Relaxed surfaces of SrBaS23Y26Zn5 (P4/mmm)

Miller indices refer to the conventional cell with roughly a = 5.6 Å, c = 39.5 Å. A slab's termination, or an adsorbate's site, needn't be the most stable one. Unless it was free, the lattice is the bulk crystal's, which may come from another functional.

A (001) slab with BaS2Sr beyond the crystal's formula (Ba2S25Sr2Y26Zn5), relaxed in r2SCAN:
60
Lattice="5.6434 0 0 0 5.6434 0 0 0 55.1682" pbc="T T F"
Ba 2.822 2.822 6.991
Sr 0 0 7.994
S 2.822 0 8.055
S 0 2.822 8.055
S 2.822 2.822 10.834
S 0 0 10.859
Y 2.822 0 10.853
Y 0 2.822 10.853
Y 0 0 13.614
S 2.822 0 13.574
S 0 2.822 13.574
Y 2.822 2.822 13.659
Zn 0 0 16.414
Y 2.822 0 16.386
Y 0 2.822 16.386
S 2.822 2.822 16.398
Y 0 0 19.235
S 2.822 0 19.187
S 0 2.822 19.187
Y 2.822 2.822 19.152
S 0 0 21.989
Y 2.822 0 21.985
Y 0 2.822 21.985
Zn 2.822 2.822 21.99
Y 0 0 24.751
S 2.822 0 24.787
S 0 2.822 24.787
Y 2.822 2.822 24.818
Zn 0 0 27.584
Y 2.822 0 27.584
Y 0 2.822 27.584
S 2.822 2.822 27.584
Y 0 0 30.417
S 2.822 0 30.381
S 0 2.822 30.381
Y 2.822 2.822 30.35
S 0 0 33.18
Y 2.822 0 33.183
Y 0 2.822 33.183
Zn 2.822 2.822 33.178
Y 0 0 35.933
S 2.822 0 35.981
S 0 2.822 35.981
Y 2.822 2.822 36.016
Zn 0 0 38.754
Y 2.822 0 38.782
Y 0 2.822 38.782
S 2.822 2.822 38.77
Y 2.822 2.822 41.509
Y 0 0 41.554
S 2.822 0 41.595
S 0 2.822 41.595
S 0 0 44.309
Y 2.822 0 44.316
Y 0 2.822 44.316
S 2.822 2.822 44.334
S 2.822 0 47.113
S 0 2.822 47.113
Sr 0 0 47.174
Ba 2.822 2.822 48.177

A (001) slab with Ba2S2 beyond the crystal's formula (Ba4S48Sr2Y52Zn10), relaxed in r2SCAN:
116
Lattice="5.6434 0 0 0 11.2868 0 0 0 55.1682" pbc="T T F"
Ba 2.822 3.222 7.586
Ba 2.822 8.065 7.586
Sr 0 0 7.899
S 2.822 0 8.007
S 0 2.853 8.121
S 0 8.434 8.121
S 0 0 10.832
Y 2.822 0 10.782
S 2.822 2.839 10.822
Y 0 2.884 10.795
Y 0 8.403 10.795
S 2.822 8.448 10.822
S 0 5.643 10.869
Y 2.822 5.643 10.976
S 2.822 0 13.538
Y 0 0 13.615
S 0 2.819 13.55
Y 0 5.643 13.632
S 2.822 5.643 13.615
S 0 8.468 13.55
Y 2.822 2.816 13.654
Y 2.822 8.471 13.654
Zn 0 0 16.403
Y 2.822 0 16.364
Y 0 2.819 16.385
S 2.822 2.819 16.4
Zn 0 5.643 16.423
Y 2.822 5.643 16.404
Y 0 8.468 16.385
S 2.822 8.468 16.4
Y 0 0 19.233
S 2.822 0 19.176
S 0 2.82 19.185
Y 2.822 2.821 19.156
Y 0 5.643 19.246
S 2.822 5.643 19.192
S 0 8.467 19.185
Y 2.822 8.466 19.156
S 0 0 21.988
Y 2.822 0 21.982
Y 0 2.821 21.985
Zn 2.822 2.822 21.991
S 0 5.643 21.995
Y 2.822 5.643 21.989
Y 0 8.466 21.985
Zn 2.822 8.465 21.991
Y 0 0 24.748
S 2.822 0 24.785
S 0 2.821 24.786
Y 2.822 2.822 24.821
Y 0 5.643 24.752
S 2.822 5.643 24.789
S 0 8.465 24.786
Y 2.822 8.465 24.821
Zn 0 0 27.582
Y 2.822 0 27.582
Y 0 2.822 27.584
S 2.822 2.822 27.584
Zn 0 5.643 27.586
Y 2.822 5.643 27.586
Y 0 8.465 27.584
S 2.822 8.465 27.584
Y 2.822 2.822 30.348
Y 2.822 8.465 30.348
Y 0 0 30.416
S 2.822 0 30.379
S 0 2.822 30.382
Y 0 5.643 30.42
S 2.822 5.643 30.384
S 0 8.465 30.382
S 0 0 33.173
Y 2.822 0 33.179
Y 0 2.823 33.184
Zn 2.822 2.822 33.177
S 0 5.643 33.18
Y 2.822 5.643 33.187
Y 0 8.464 33.184
Zn 2.822 8.465 33.177
Y 0 0 35.922
Y 0 5.643 35.935
S 2.822 0 35.976
S 0 2.823 35.983
Y 2.822 2.823 36.012
S 2.822 5.643 35.992
S 0 8.464 35.983
Y 2.822 8.464 36.012
Zn 0 0 38.745
Y 2.822 0 38.764
Y 0 2.825 38.783
S 2.822 2.825 38.768
Zn 0 5.643 38.765
Y 2.822 5.643 38.804
Y 0 8.462 38.783
S 2.822 8.462 38.768
Y 0 0 41.536
Y 2.822 2.828 41.514
Y 2.822 8.459 41.514
S 2.822 0 41.553
S 0 2.825 41.618
Y 0 5.643 41.554
S 2.822 5.643 41.63
S 0 8.462 41.618
Y 2.822 0 44.192
S 0 0 44.299
S 2.822 2.805 44.346
S 0 5.643 44.336
S 2.822 8.482 44.346
Y 0 2.759 44.374
Y 2.822 5.643 44.387
Y 0 8.528 44.374
S 0 2.79 47.048
S 0 8.497 47.048
S 2.822 5.643 47.162
Sr 0 5.643 47.27
Ba 2.822 2.422 47.583
Ba 2.822 8.865 47.583

A (001) slab with Ba2S2Sr2 beyond the crystal's formula (Ba4S48Sr4Y52Zn10), relaxed in r2SCAN:
118
Lattice="7.981 0 0 0 7.981 0 0 0 55.1682" pbc="T T F"
Ba 7.88 4.091 7.36
Ba 4.091 7.88 7.36
S 1.995 1.995 7.997
Sr 4.023 4.023 7.978
Sr 7.948 7.948 7.978
S 5.986 1.995 8.111
S 1.995 5.986 8.111
Y 1.995 1.995 10.816
S 7.978 3.994 10.8
S 3.994 7.978 10.8
S 0 0 10.855
Y 5.986 1.995 10.872
S 3.991 3.991 10.855
Y 1.995 5.986 10.872
Y 5.986 5.986 10.916
Y 0.003 0.003 13.605
S 1.995 1.995 13.563
S 5.986 1.995 13.583
Y 3.988 3.988 13.605
Y 7.977 3.994 13.633
S 1.995 5.986 13.583
S 5.986 5.986 13.593
Y 3.994 7.977 13.633
Zn -0.001 -0.001 16.416
S 3.988 0.002 16.382
Y 1.995 1.995 16.374
Y 5.986 1.995 16.387
S 0.002 3.988 16.382
Zn 3.991 3.991 16.416
Y 1.995 5.986 16.387
Y 5.986 5.986 16.39
Y 3.991 0 19.147
Y 0 3.991 19.147
Y 0 0 19.235
S 1.995 1.995 19.18
S 5.986 1.995 19.186
Y 3.99 3.99 19.235
S 1.995 5.986 19.186
S 5.986 5.986 19.188
S 0 0 21.989
Zn 3.99 0 21.986
Y 1.995 1.995 21.981
Y 5.986 1.995 21.983
Zn 0 3.99 21.986
S 3.99 3.99 21.989
Y 1.995 5.986 21.983
Y 5.986 5.986 21.985
Y 0 0 24.75
Y 3.99 0 24.818
S 1.995 1.995 24.784
S 5.986 1.995 24.786
Y 0 3.99 24.818
Y 3.99 3.99 24.75
S 1.995 5.986 24.786
S 5.986 5.986 24.786
Zn 0 0 27.584
S 3.99 0 27.584
Y 1.995 1.995 27.583
Y 5.986 1.995 27.584
S 0 3.99 27.584
Zn 3.99 3.99 27.584
Y 1.995 5.986 27.584
Y 5.986 5.986 27.585
Y 0 0 30.418
Y 3.99 0 30.35
S 1.995 1.995 30.382
S 5.986 1.995 30.383
Y 0 3.99 30.35
Y 3.991 3.991 30.418
S 1.995 5.986 30.383
S 5.986 5.986 30.384
S 0 0 33.179
Zn 3.991 0 33.182
Y 1.995 1.995 33.183
Y 5.986 1.995 33.185
Zn 0 3.991 33.182
S 3.991 3.991 33.179
Y 1.995 5.986 33.185
Y 5.986 5.986 33.187
Y 0 0 35.933
Y 3.991 3.991 35.933
Y 3.99 0 36.021
S 1.995 1.995 35.98
S 5.986 1.995 35.982
Y 0 3.99 36.021
S 1.995 5.986 35.982
S 5.986 5.986 35.988
Zn 0.001 0.001 38.752
Y 1.995 1.995 38.778
Y 5.986 1.995 38.782
Zn 3.99 3.99 38.752
S 7.979 3.993 38.786
Y 1.995 5.986 38.782
Y 5.986 5.986 38.795
S 3.993 7.979 38.786
Y 3.987 0.004 41.536
Y 0.004 3.987 41.536
S 1.995 1.995 41.575
S 5.986 1.995 41.585
Y 3.993 3.993 41.563
S 1.995 5.986 41.585
S 5.986 5.986 41.605
Y 7.978 7.978 41.563
S 0 0 44.313
Y 1.995 1.995 44.253
Y 5.986 1.995 44.296
S 3.99 3.99 44.313
Y 1.995 5.986 44.296
S 3.987 0.003 44.368
S 0.003 3.987 44.368
Y 5.986 5.986 44.352
S 5.986 1.995 47.057
S 1.995 5.986 47.057
Sr 0.033 0.033 47.19
Sr 3.958 3.958 47.19
S 5.986 5.986 47.171
Ba 3.89 0.101 47.808
Ba 0.101 3.89 47.808

A (001) slab with Ba2 beyond the crystal's formula (Ba4S46Sr2Y52Zn10), relaxed in r2SCAN:
114
Lattice="5.6434 0 0 0 11.2868 0 0 0 55.1682" pbc="T T F"
Ba 2.822 8.065 7.634
Ba 2.822 3.113 7.727
Sr 0 0.076 7.922
S 2.822 0.02 7.99
S 0 8.527 8.112
S 0 0.005 10.844
Y 2.822 0.032 10.788
S 2.822 2.843 10.829
S 0 5.643 10.843
Y 0 8.435 10.8
S 2.822 8.453 10.817
Y 0 2.88 10.907
Y 2.822 5.629 10.976
S 2.822 11.283 13.543
S 0 2.818 13.584
Y 2.822 2.822 13.628
S 2.822 5.646 13.617
Y 0 5.654 13.617
S 0 8.466 13.557
Y 2.822 8.462 13.646
Y 0 11.286 13.601
Y 0 2.819 16.391
S 2.822 2.816 16.389
Zn 0 5.644 16.421
Y 2.822 5.64 16.404
Y 0 8.467 16.381
S 2.822 8.468 16.393
Zn 0 11.284 16.408
Y 2.822 11.282 16.371
S 0 2.818 19.187
Y 2.822 2.819 19.157
Y 0 5.642 19.242
S 2.822 5.64 19.191
S 0 8.463 19.184
Y 2.822 8.462 19.153
Y 0 11.284 19.233
S 2.822 11.284 19.177
Y 0 2.817 21.986
Zn 2.822 2.818 21.99
S 0 5.64 21.993
Y 2.822 5.639 21.988
Y 0 8.462 21.983
Zn 2.822 8.462 21.989
S 0 11.283 21.987
Y 2.822 11.284 21.981
Y 0 11.283 24.748
S 0 2.817 24.787
Y 2.822 2.818 24.821
Y 0 5.639 24.752
S 2.822 5.64 24.788
S 0 8.461 24.785
Y 2.822 8.461 24.82
S 2.822 11.283 24.784
Y 0 2.818 27.585
S 2.822 2.818 27.584
Zn 0 5.639 27.586
Y 2.822 5.639 27.585
Y 0 8.461 27.583
S 2.822 8.461 27.584
Zn 0 11.283 27.583
Y 2.822 11.283 27.583
Y 2.822 2.818 30.348
Y 2.822 8.461 30.348
S 0 2.818 30.383
Y 0 5.639 30.42
S 2.822 5.639 30.384
S 0 8.461 30.382
Y 0 11.283 30.416
S 2.822 11.283 30.38
Y 0 2.819 33.185
Zn 2.822 2.818 33.179
S 0 5.639 33.181
Y 2.822 5.64 33.187
Y 0 8.461 33.182
Zn 2.822 8.461 33.178
S 0 11.283 33.175
Y 2.822 11.282 33.18
Y 0 -0.001 35.926
Y 0 5.641 35.936
S 0 2.82 35.984
Y 2.822 2.818 36.015
S 2.822 5.641 35.992
S 0 8.462 35.982
Y 2.822 8.462 36.011
S 2.822 11.283 35.977
Zn 0 0.001 38.747
Y 0 2.824 38.787
S 2.822 2.825 38.775
Zn 0 5.641 38.76
Y 2.822 5.639 38.797
Y 0 8.463 38.777
S 2.822 8.459 38.779
Y 2.822 11.284 38.765
Y 2.822 2.818 41.522
Y 2.822 8.465 41.54
Y 0 0.01 41.552
S 2.822 0.003 41.552
S 0 2.823 41.611
Y 0 5.642 41.567
S 2.822 5.639 41.625
S 0 8.462 41.584
Y 2.822 11.272 44.192
S 0 0 44.326
S 0 5.649 44.325
Y 0 8.523 44.261
S 2.822 8.486 44.339
Y 0 2.792 44.368
S 2.822 2.81 44.351
Y 2.822 5.675 44.381
S 0 2.883 47.056
Sr 0 5.719 47.246
S 2.822 5.664 47.178
Ba 2.822 8.756 47.441
Ba 2.822 2.421 47.534

A (001) slab with Ba3S21SrY26Zn5 beyond the crystal's formula (Ba6S90Sr4Y104Zn20), relaxed in r2SCAN:
224
Lattice="5.6434 0 0 0 11.2868 0 0 0 94.5364" pbc="T T F"
Ba 2.822 3.096 7.735
Ba 2.822 8.191 7.735
Sr 0 0 7.9
S 2.822 0 8.016
S 0 0 10.845
Y 2.822 0 10.803
S 2.822 2.837 10.826
S 0 5.643 10.83
S 2.822 8.449 10.826
Y 0 2.857 10.91
Y 0 8.43 10.91
Y 2.822 5.643 10.97
Y 0 0 13.59
S 2.822 0 13.556
S 0 2.818 13.586
Y 2.822 2.825 13.626
Y 0 5.643 13.611
S 2.822 5.643 13.617
S 0 8.469 13.586
Y 2.822 8.462 13.626
Zn 0 0 16.416
Y 2.822 0 16.378
Y 0 2.82 16.39
S 2.822 2.817 16.388
Zn 0 5.643 16.424
Y 2.822 5.643 16.405
Y 0 8.467 16.39
S 2.822 8.469 16.388
Y 0 0 19.236
S 2.822 0 19.18
S 0 2.822 19.188
Y 2.822 2.822 19.159
Y 0 5.643 19.243
S 2.822 5.643 19.192
S 0 8.465 19.188
Y 2.822 8.465 19.159
S 0 0 21.991
Y 2.822 0 21.984
Y 0 2.821 21.988
Zn 2.822 2.821 21.991
S 0 5.643 21.995
Y 2.822 5.643 21.99
Y 0 8.466 21.988
Zn 2.822 8.465 21.991
Y 0 0 24.752
S 2.822 0 24.788
S 0 2.821 24.788
Y 2.822 2.821 24.823
Y 0 5.643 24.755
S 2.822 5.643 24.79
S 0 8.465 24.788
Y 2.822 8.465 24.823
Zn 0 0 27.586
Y 2.822 0 27.587
Y 0 2.822 27.587
S 2.822 2.822 27.586
Zn 0 5.643 27.588
Y 2.822 5.643 27.587
Y 0 8.465 27.587
S 2.822 8.465 27.586
Y 2.822 2.822 30.35
Y 2.822 8.465 30.35
Y 0 0 30.42
S 2.822 0 30.385
S 0 2.822 30.385
Y 0 5.643 30.421
S 2.822 5.643 30.385
S 0 8.465 30.385
S 0 0 33.183
Y 2.822 0 33.187
Y 0 2.822 33.186
Zn 2.822 2.822 33.181
S 0 5.643 33.183
Y 2.822 5.643 33.187
Y 0 8.465 33.186
Zn 2.822 8.465 33.181
Y 0 0 35.937
Y 0 5.643 35.937
S 2.822 0 35.986
S 0 2.822 35.984
Y 2.822 2.822 36.013
S 2.822 5.643 35.986
S 0 8.465 35.984
Y 2.822 8.465 36.013
Zn 0 0 38.762
Y 2.822 0 38.785
Y 0 2.822 38.783
S 2.822 2.822 38.771
Zn 0 5.643 38.762
Y 2.822 5.643 38.785
Y 0 8.465 38.783
S 2.822 8.465 38.771
Y 2.822 2.822 41.5
Y 2.822 8.465 41.5
Y 0 0 41.571
S 2.822 0 41.614
S 0 2.822 41.614
Y 0 5.643 41.571
S 2.822 5.643 41.614
S 0 8.465 41.614
S 2.822 2.822 44.241
S 2.822 8.465 44.241
S 0 0 44.336
Y 0 2.822 44.349
S 0 5.643 44.336
Y 0 8.465 44.349
Y 2.822 0 44.351
Y 2.822 5.643 44.351
Sr 0 0 47.268
S 2.822 0 47.268
S 0 2.822 47.268
Ba 2.822 2.822 47.268
Sr 0 5.643 47.268
S 2.822 5.643 47.268
S 0 8.465 47.268
Ba 2.822 8.465 47.268
S 0 0 50.2
Y 2.822 0 50.186
Y 0 2.822 50.187
S 0 5.643 50.2
Y 2.822 5.643 50.186
Y 0 8.465 50.187
S 2.822 2.822 50.296
S 2.822 8.465 50.296
S 2.822 0 52.923
S 0 2.822 52.923
S 2.822 5.643 52.923
S 0 8.465 52.923
Y 0 0 52.965
Y 2.822 2.822 53.036
Y 0 5.643 52.965
Y 2.822 8.465 53.036
Zn 0 0 55.775
Y 2.822 0 55.751
Y 0 2.822 55.754
S 2.822 2.822 55.765
Zn 0 5.643 55.775
Y 2.822 5.643 55.751
Y 0 8.465 55.754
S 2.822 8.465 55.765
Y 2.822 2.822 58.523
Y 2.822 8.465 58.523
Y 0 0 58.6
S 2.822 0 58.55
S 0 2.822 58.552
Y 0 5.643 58.599
S 2.822 5.643 58.55
S 0 8.465 58.552
Y 2.822 0 61.35
Y 2.822 5.643 61.349
S 0 0 61.354
Y 0 2.822 61.35
Zn 2.822 2.822 61.356
S 0 5.643 61.353
Y 0 8.465 61.35
Zn 2.822 8.465 61.356
Y 0 0 64.116
Y 0 5.643 64.116
S 2.822 0 64.152
S 0 2.822 64.151
Y 2.822 2.822 64.187
S 2.822 5.643 64.151
S 0 8.465 64.151
Y 2.822 8.465 64.187
Zn 0 0 66.95
Y 2.822 0 66.95
Y 0 2.822 66.949
S 2.822 2.822 66.95
Zn 0 5.643 66.949
Y 2.822 5.643 66.949
Y 0 8.465 66.949
S 2.822 8.465 66.95
S 2.822 0 69.749
S 0 2.821 69.748
Y 2.822 2.821 69.713
S 2.822 5.643 69.746
S 0 8.465 69.748
Y 2.822 8.465 69.713
Y 0 0 69.784
Y 0 5.643 69.782
S 0 0 72.545
Y 0 2.821 72.549
Zn 2.822 2.821 72.545
S 0 5.643 72.542
Y 2.822 5.643 72.547
Y 0 8.466 72.549
Zn 2.822 8.465 72.545
Y 2.822 0 72.552
Y 0 0 75.3
S 0 2.822 75.349
Y 0 5.643 75.294
S 2.822 5.643 75.344
S 0 8.465 75.349
S 2.822 0 75.356
Y 2.822 2.822 75.377
Y 2.822 8.465 75.377
Zn 0 0 78.12
Y 0 2.82 78.147
S 2.822 2.817 78.149
Zn 0 5.643 78.112
Y 2.822 5.643 78.131
Y 0 8.467 78.147
S 2.822 8.469 78.149
Y 2.822 0 78.158
Y 0 0 80.946
Y 2.822 2.825 80.91
Y 0 5.643 80.925
S 2.822 5.643 80.92
Y 2.822 8.462 80.91
S 2.822 0 80.981
S 0 2.818 80.95
S 0 8.469 80.95
Y 0 2.857 83.627
Y 2.822 5.643 83.566
Y 0 8.43 83.627
S 0 0 83.692
Y 2.822 0 83.734
S 2.822 2.837 83.71
S 0 5.643 83.707
S 2.822 8.449 83.71
S 2.822 0 86.521
Sr 0 0 86.636
Ba 2.822 3.096 86.802
Ba 2.822 8.191 86.802

A (001) slab with S21Y26Zn5 beyond the crystal's formula (BaS44SrY52Zn10), relaxed in r2SCAN:
108
Lattice="5.6434 0 0 0 5.6434 0 0 0 88.6846" pbc="T T F"
S 0 0 7.8
S 2.822 2.822 7.797
Y 2.822 0 8.087
Y 0 2.822 8.087
Y 0 0 10.634
S 2.822 0 10.699
S 0 2.822 10.699
Y 2.822 2.822 10.676
Zn 0 0 13.473
Y 2.822 0 13.459
Y 0 2.822 13.459
S 2.822 2.822 13.454
Y 2.822 2.822 16.228
Y 0 0 16.303
S 2.822 0 16.257
S 0 2.822 16.257
S 0 0 19.059
Y 2.822 0 19.058
Y 0 2.822 19.058
Zn 2.822 2.822 19.06
Y 0 0 21.822
S 2.822 0 21.859
S 0 2.822 21.859
Y 2.822 2.822 21.891
Zn 0 0 24.657
Y 2.822 0 24.657
Y 0 2.822 24.657
S 2.822 2.822 24.656
Y 2.822 2.822 27.422
Y 0 0 27.49
S 2.822 0 27.455
S 0 2.822 27.455
S 0 0 30.254
Y 2.822 0 30.257
Y 0 2.822 30.257
Zn 2.822 2.822 30.252
Y 0 0 33.01
S 2.822 0 33.056
S 0 2.822 33.056
Y 2.822 2.822 33.084
Zn 0 0 35.834
S 2.822 2.822 35.844
Y 2.822 0 35.856
Y 0 2.822 35.856
Y 0 0 38.644
Y 2.822 2.822 38.574
S 2.822 0 38.684
S 0 2.822 38.684
S 2.822 2.822 41.316
S 0 0 41.408
Y 2.822 0 41.42
Y 0 2.822 41.42
Sr 0 0 44.342
S 2.822 0 44.342
S 0 2.822 44.342
Ba 2.822 2.822 44.342
S 0 0 47.276
Y 2.822 0 47.264
Y 0 2.822 47.264
S 2.822 2.822 47.368
Y 0 0 50.04
S 2.822 0 50
S 0 2.822 50
Y 2.822 2.822 50.111
Y 2.822 0 52.829
Y 0 2.822 52.829
S 2.822 2.822 52.841
Zn 0 0 52.851
S 2.822 0 55.628
S 0 2.822 55.628
Y 2.822 2.822 55.6
Y 0 0 55.675
S 0 0 58.431
Y 2.822 0 58.427
Y 0 2.822 58.427
Zn 2.822 2.822 58.432
Y 0 0 61.195
S 2.822 0 61.229
S 0 2.822 61.229
Y 2.822 2.822 61.263
Zn 0 0 64.028
Y 2.822 0 64.028
Y 0 2.822 64.028
S 2.822 2.822 64.028
S 2.822 0 66.825
S 0 2.822 66.825
Y 2.822 2.822 66.794
Y 0 0 66.863
S 0 0 69.625
Y 2.822 0 69.627
Y 0 2.822 69.627
Zn 2.822 2.822 69.624
Y 0 0 72.381
S 2.822 0 72.427
S 0 2.822 72.427
Y 2.822 2.822 72.457
Zn 0 0 75.212
Y 2.822 0 75.226
Y 0 2.822 75.226
S 2.822 2.822 75.23
S 2.822 0 77.986
S 0 2.822 77.986
Y 2.822 2.822 78.008
Y 0 0 78.05
Y 2.822 0 80.597
Y 0 2.822 80.597
S 0 0 80.885
S 2.822 2.822 80.888
